Relaxed surfaces of NiHfB2O6 (R-3)

Miller indices refer to the conventional cell with roughly a = 4.7 Å, c = 14.9 Å. A slab's termination, or an adsorbate's site, needn't be the most stable one. Unless it was free, the lattice is the bulk crystal's, which may come from another functional.

A (01-12) slab (12 B, 6 Hf, 6 Ni and 36 O atoms), relaxed in r2SCAN:
60
Lattice="4.7252 0 0 0 11.352 0 0 0 27.8723" pbc="T T F"
O 3.599 2.922 8.759
O 3.599 8.597 8.759
B 0.161 2.872 9.131
B 0.161 8.548 9.131
O 0.978 4 9.342
O 0.978 9.676 9.342
O 0.771 1.683 9.551
O 0.771 7.358 9.551
Hf 2.374 2.816 10.307
Hf 2.374 8.492 10.307
Ni 0.025 5.625 10.377
Ni 0.025 11.3 10.377
O 3.039 0.927 11.01
O 3.039 6.603 11.01
O 3.935 3.934 11.233
O 3.935 9.609 11.232
O 0.989 0.428 12.12
B 2.369 0.39 12.095
O 1.353 3.32 12.14
O 0.988 6.104 12.12
B 2.368 6.066 12.095
O 1.353 8.996 12.14
B 4.706 3.347 12.209
B 4.706 9.023 12.209
O 4.04 2.696 13.228
O 3.051 5.57 13.179
O 4.04 8.372 13.228
O 3.051 11.246 13.179
Hf 0 0.871 13.936
Ni 2.363 3.709 13.936
Hf 0 6.547 13.936
Ni 2.363 9.385 13.936
O 0.685 4.722 14.645
O 0.685 10.398 14.645
O 1.674 1.848 14.693
O 1.674 7.524 14.693
B 0.019 4.072 15.664
O 3.372 4.098 15.732
B 0.019 9.748 15.664
O 3.372 9.774 15.732
O 3.737 1.314 15.752
B 2.357 1.352 15.777
B 2.357 7.029 15.777
O 3.737 6.99 15.752
O 0.79 3.485 16.64
O 0.79 9.161 16.64
O 1.686 0.815 16.862
O 1.686 6.491 16.863
Ni 4.7 1.794 17.495
Ni 4.7 7.47 17.495
Hf 2.351 4.602 17.566
Hf 2.351 10.279 17.566
O 3.954 0.06 18.321
O 3.954 5.736 18.321
O 3.747 3.418 18.53
O 3.747 9.094 18.531
B 4.564 4.546 18.741
B 4.564 10.223 18.741
O 1.127 4.496 19.113
O 1.126 10.173 19.113

A (0001) slab (16 B, 8 Hf, 8 Ni and 48 O atoms), relaxed in r2SCAN:
80
Lattice="4.7252 0 0 0 8.1843 0 0 0 34.9096" pbc="T T F"
Ni 4.694 8.155 8.086
O 0.801 1.548 8.58
O 2.921 8.062 8.64
O 3.407 2.56 8.693
B 0.018 2.718 8.654
O 0.997 6.71 8.668
B 2.374 6.788 8.702
O 0.66 3.881 8.81
O 3.148 5.714 8.788
Hf 2.377 1.498 10.003
Hf 4.712 5.336 9.982
O 1.402 0.006 11.171
O 4.055 1.18 11.187
O 4.066 6.981 11.221
B 0.025 8.164 11.235
O 1.644 2.915 11.293
B 2.34 4.111 11.315
O 3.714 4.06 11.276
O 1.672 5.299 11.267
Ni 2.379 6.836 12.442
Ni 4.71 2.714 12.509
O 3.064 0.18 13.699
O 0.983 1.344 13.708
B 2.359 1.361 13.683
O 3.035 2.56 13.72
O 0.693 4.266 13.722
B 0.005 5.459 13.681
O 3.353 5.454 13.712
O 0.691 6.652 13.711
Hf 2.366 4.104 14.97
Hf 4.722 8.172 14.961
O 4.048 1.529 16.213
B 0.002 2.726 16.246
O 1.379 2.739 16.214
O 4.029 3.914 16.222
O 1.678 5.626 16.226
O 3.737 6.826 16.222
O 1.668 8.01 16.215
B 2.36 6.822 16.253
Ni 2.365 1.367 17.447
Ni 4.722 5.453 17.462
O 0.685 1.194 18.683
O 3.058 2.906 18.687
O 0.984 4.081 18.695
B 2.36 4.094 18.663
O 3.04 5.291 18.696
O 0.695 6.994 18.695
B 0.002 8.183 18.657
O 3.351 8.179 18.687
Hf 4.722 2.716 19.94
Hf 2.366 6.832 19.948
O 1.672 0.168 21.198
B 2.358 1.361 21.228
O 3.735 1.366 21.198
O 1.669 2.555 21.187
O 4.053 4.26 21.19
B 0.003 5.459 21.227
O 1.379 5.476 21.202
O 4.024 6.641 21.211
Ni 2.378 4.106 22.401
Ni 4.709 8.168 22.467
O 0.691 1.521 23.642
B 0.022 2.709 23.594
O 3.374 2.76 23.634
O 0.719 3.905 23.617
O 3.033 5.64 23.723
O 0.961 6.814 23.738
B 2.338 6.841 23.674
O 3.021 8.023 23.689
Hf 2.376 1.484 24.928
Hf 4.711 5.322 24.906
O 3.94 1.107 26.122
O 1.702 2.939 26.1
B 4.714 0.032 26.208
O 1.366 0.11 26.242
O 3.68 4.26 26.217
B 2.344 4.103 26.256
O 1.561 5.273 26.33
O 4.167 6.943 26.27
Ni 2.394 6.849 26.823

A (10-14) slab (16 B, 8 Hf, 8 Ni and 48 O atoms), relaxed in r2SCAN:
80
Lattice="4.7252 0 0 0 14.7708 0 0 0 24.8879" pbc="T T F"
O 3.904 0.298 7.503
O 3.904 7.684 7.503
O 0.752 3.895 7.578
O 0.752 11.281 7.578
O 1.327 1.111 8.189
B 4.671 1.176 8.199
B 0.043 4.79 8.246
O 3.355 4.875 8.197
O 1.327 8.497 8.189
B 4.671 8.561 8.199
B 0.043 12.176 8.246
O 3.355 12.26 8.197
Ni 2.297 3.06 8.374
Ni 2.297 10.446 8.374
Hf 2.432 6.709 8.452
Hf 2.432 14.094 8.452
O 4.026 2.058 9.086
O 0.674 5.765 9.071
O 4.026 9.443 9.086
O 0.674 13.151 9.071
O 1.675 3.312 10.314
O 3.058 6.998 10.315
O 1.675 10.698 10.314
O 3.058 14.384 10.315
Hf 4.699 2.345 11.007
O 3.749 4.202 11.049
Hf 4.699 9.73 11.007
O 3.749 11.588 11.049
O 0.987 0.501 11.071
B 2.352 0.491 11.138
B 2.371 4.225 11.076
Ni 0.034 6.015 11.05
O 0.987 7.887 11.071
B 2.352 7.876 11.138
B 2.371 11.611 11.076
Ni 0.034 13.4 11.05
O 3.052 1.381 11.899
O 1.702 5.1 11.89
O 3.052 8.767 11.899
O 1.702 12.486 11.89
O 0.661 2.63 12.998
O 4.036 6.349 12.989
O 0.661 10.015 12.998
O 4.036 13.734 12.989
Ni 2.328 1.716 13.838
O 3.339 3.528 13.839
B 4.716 3.505 13.812
B 0.01 7.24 13.75
O 1.376 7.229 13.816
Ni 2.328 9.101 13.838
O 3.339 10.914 13.839
B 4.716 10.89 13.812
B 0.01 14.625 13.75
O 1.376 14.615 13.816
Hf 2.389 5.386 13.881
Hf 2.389 12.771 13.881
O 4.03 0.732 14.573
O 0.687 4.418 14.574
O 4.03 8.118 14.573
O 0.687 11.804 14.574
O 1.688 1.965 15.817
O 3.061 5.672 15.802
O 1.688 9.35 15.817
O 3.061 13.058 15.802
Hf 4.656 1.022 16.436
Hf 4.656 8.407 16.436
Ni 0.065 4.67 16.513
Ni 0.065 12.055 16.513
B 2.32 2.94 16.642
B 2.32 10.325 16.642
O 3.733 2.855 16.691
O 1.036 6.619 16.699
B 2.417 6.555 16.689
O 3.733 10.241 16.691
B 2.417 13.94 16.689
O 1.036 14.004 16.699
O 1.61 3.835 17.309
O 1.61 11.22 17.309
O 3.183 0.047 17.385
O 3.183 7.432 17.385

A (10-17) slab (24 B, 12 Hf, 12 Ni and 72 O atoms), relaxed in r2SCAN:
120
Lattice="4.7252 0 0 0 21.5355 0 0 0 26.5175" pbc="T T F"
O 1.519 18.551 7.418
O 3.822 7.938 7.626
O 3.7 19.318 7.749
B 2.367 19.538 7.82
O 1.295 8.793 7.971
B 4.639 8.906 8.072
Ni 2.326 10.37 8.172
O 1.234 5.165 8.313
O 1.913 20.692 8.446
O 4.133 10.08 8.637
O 3.078 14.981 8.596
Hf 0.092 17.99 8.632
Hf 2.375 6.999 8.714
O 0.98 16.092 8.929
O 3.61 5.394 8.969
B 0.214 5.688 9.048
B 2.387 16.051 9.003
O 4.051 1.007 9.342
O 1.606 11.669 9.336
Ni 2.428 3.826 9.542
O 3.034 17.181 9.535
Ni 4.655 14.537 9.588
O 1.441 2.071 9.684
B 0.058 2.046 9.753
O 0.62 6.78 9.793
O 3.698 12.65 9.916
B 2.333 12.736 9.905
Hf 2.384 0.134 10.045
O 4.148 3.148 10.348
O 2.97 8.022 10.399
O 0.718 18.828 10.35
Hf 4.714 11 10.61
O 1.618 13.666 10.591
B 0.033 19.941 10.831
O 3.392 19.934 10.777
B 2.32 9.103 10.962
O 0.954 9.192 10.961
O 1.685 4.617 11.265
Ni 2.406 18.109 11.262
O 0.748 21.015 11.294
O 3.049 10.172 11.437
O 4.022 15.227 11.404
Ni 4.69 7.42 11.53
B 0 16.329 11.842
O 1.375 16.302 11.839
O 3.737 5.619 11.877
B 2.367 5.652 11.875
O 3.07 0.948 12.067
Hf 4.722 3.783 12.225
O 0.672 11.674 12.39
Hf 2.326 14.536 12.393
O 4.056 17.413 12.361
O 1.679 6.677 12.479
O 1.01 2.028 12.653
B 2.394 1.959 12.653
O 3.331 12.742 12.886
Ni 0.011 0.261 13.027
B 4.702 12.738 12.969
O 1.684 18.97 13.067
O 3.08 3.027 13.236
O 4.006 8.212 13.287
Ni 2.351 10.978 13.496
O 0.677 13.805 13.456
B 2.384 20.036 13.553
O 3.756 20.033 13.636
O 1.352 9.211 13.87
B 4.693 9.28 13.869
O 0.682 4.562 14.043
Hf 0.035 18.239 14.13
O 1.69 21.1 14.132
O 3.03 15.362 14.161
Hf 2.365 7.456 14.298
O 4.017 10.291 14.456
O 3.349 5.62 14.646
B 4.72 5.586 14.648
B 2.362 16.445 14.681
O 0.987 16.473 14.684
Ni 2.397 3.818 14.993
O 4.038 1.067 15.086
O 3.064 17.548 15.119
O 1.614 11.76 15.229
O 0.676 6.622 15.258
Ni 4.68 14.665 15.261
O 1.407 2.047 15.562
B 0.041 2.135 15.56
B 2.329 12.833 15.692
O 3.695 12.841 15.745
Hf 2.373 0.239 15.913
O 0.744 19.109 15.931
O 4.117 3.217 16.123
O 2.939 8.091 16.175
O 1.643 13.947 16.172
Hf 4.703 11.105 16.478
B 0.029 20.039 16.617
O 3.389 20.125 16.607
O 1.741 4.458 16.73
O 0.92 9.167 16.839
B 2.304 9.193 16.769
Ni 2.432 18.237 16.935
Ni 4.658 7.413 16.981
O 4.053 15.593 16.987
O 3.036 10.232 17.18
O 0.755 21.106 17.187
B 2.148 5.551 17.475
B 4.7 16.724 17.519
O 3.476 5.845 17.554
O 1.381 16.683 17.593
Hf 4.712 4.24 17.809
O 2.954 1.159 17.886
Hf 2.269 14.785 17.89
O 4.009 17.793 17.926
O 0.448 12.083 18.077
O 1.127 6.074 18.21
Ni 0.035 0.869 18.351
B 2.448 2.333 18.451
O 1.066 2.446 18.552
B 4.72 13.237 18.702
O 3.386 13.457 18.773
O 3.265 3.301 18.896
O 0.842 14.224 19.105
